Relaxed structures: Fm-3m Al(100) on P4/nmm Bi2OS2(001)

2 cells of Al(100) on 1 of Bi2OS2(001), with [010] along [100]; the film is strained by −0.7% and −0.7% in the plane and +0.9% along its normal. The learned potential PET-MAD placed the film on the substrate, for up to three pairs of terminations. DFT then relaxed up to 6 Å on each side of the interface, with the rest of the substrate held and the rest of the film rigid, and the same atoms of each slab alone.

The interface (Al12Bi8O4S8), relaxed in r2SCAN+rVV10:
32
Lattice="3.9508 0 0 0 3.9508 0 0 0 51.2" pbc="T T F"
S 0.004 1.98 6.604
Bi 1.967 0.002 6.947
S 1.976 0.002 9.432
Bi 0 1.975 10.767
O 0 0 12.022
O 1.975 1.975 12.022
Bi 1.975 0 13.277
S 0 1.975 14.628
Bi 0 1.975 17.132
S 1.975 0 17.493
S 0 1.975 20.471
Bi 1.975 0 20.832
S 1.975 0 23.336
Bi 0 1.975 24.687
O 0 0 25.942
O 1.975 1.975 25.942
Bi 1.975 0 27.197
S 0.027 1.938 28.724
Bi 0.041 0.095 30.686
S 0.695 1.954 32.642
Al 1.593 0.788 34.55
Al 3.509 2.836 34.542
Al 3.566 0.847 36.508
Al 1.556 2.778 36.52
Al 1.568 0.835 38.529
Al 3.553 2.797 38.528
Al 3.547 0.828 40.601
Al 1.572 2.803 40.601
Al 1.571 0.827 42.626
Al 3.547 2.803 42.626
Al 3.548 0.826 44.665
Al 1.573 2.801 44.665

The strained slab of Fm-3m Al(100) alone (Al12), relaxed in r2SCAN+rVV10:
12
Lattice="3.9508 0 0 0 3.9508 0 0 0 24" pbc="T T F"
Al 1.59 0.837 6.905
Al 3.565 2.812 6.905
Al 3.565 0.837 8.926
Al 1.59 2.812 8.926
Al 1.589 0.836 10.943
Al 3.565 2.812 10.943
Al 3.564 0.836 13.014
Al 1.589 2.812 13.014
Al 1.588 0.836 15.038
Al 3.564 2.811 15.038
Al 3.565 0.834 17.078
Al 1.59 2.81 17.078
